Cubic Ti5Ni3 from first principles

This crystal was derived from Ti5Rh3 (Im-3m; itself a constructed crystal) by replacing Rh by Ni.

The geometry is from r2SCAN (our DFT code, 500 eV cutoff) under symmetry constraints. Single-point runs followed with LDA+SOC (VASP). Values from the hybrid HSE06 (our DFT code) and PBEsol (our DFT code) follow a separate relaxation.

Computing times, on virtual CPUs of a shared AMD EPYC server
Method | k-points | One run
r2SCAN (our DFT code) | 9×9×9 | 26 s on 1 CPU
PBEsol (our DFT code) | 9×9×9 | 17 s on 1 CPU
LDA+SOC (VASP) | 9×9×9 | not given
mBEEF (VASP) | 9×9×9 | not given
r2SCAN (our DFT code, second run) | 9×9×9 | 17 s on 1 CPU
HSE06 (our DFT code) | 7×7×7 | 35 s on 6 CPUs
HSE12s (our DFT code) | 7×7×7 | 50 s on 6 CPUs
One run is the wall time to compute the 8-atom cell from scratch, at fixed geometry with those k-points, plus any analysis of its bands, orbitals and charges, which differs between methods.

The properties listed below are for a state with no moment on Ni. HSE06 tends to make a metal's bands too wide and its moments too large, so a GGA is often nearer to measurement. The density of states is a broadened average over interpolated bands, and can be 20% or more from the value at the Fermi level itself.

Property | r2SCAN | HSE06 | PBEsol | LDA+SOC
Formation energy (eV/atom) | −0.193 | −0.106 | −0.239 | n/a
Volume per atom (Å³) | 14.00 | 13.95 | 13.69 | n/a
Bulk modulus (GPa) | 150 | n/a | 154 | n/a
Density of states at E_F (states/eV per atom) | 1.55 | 1.11 | 1.61 | 1.70
Shear modulus (GPa) | 21 | n/a | 27 | n/a
Debye temperature from elasticity (K) | 259 | n/a | 291 | n/a
Highest phonon at Γ (cm⁻¹) | n/a | 234 | 271 | n/a

It has no band gap in r2SCAN, and the states at the Fermi level are mainly Ti d. It has none in HSE06 or HSE12s either. WC in the program GPAW has no result, as it didn't converge within the allowed steps.

At 0 K, PBEsol finds no imaginary vibration at the zone centre, though HSE06 finds it unstable, with imaginary vibration at the zone centre (down to 106i cm⁻¹).

data_Ti5Ni3
_symmetry_space_group_name_H-M 'Im-3m'
_symmetry_Int_Tables_number 229
_cell_length_a 6.074
_cell_length_b 6.074
_cell_length_c 6.074
_cell_angle_alpha 90
_cell_angle_beta 90
_cell_angle_gamma 90
loop_
_atom_site_label
_atom_site_fract_x
_atom_site_fract_y
_atom_site_fract_z
Ti1 0 0 0
Ti2 0.25 0.25 0.25
Ni1 0 0 0.5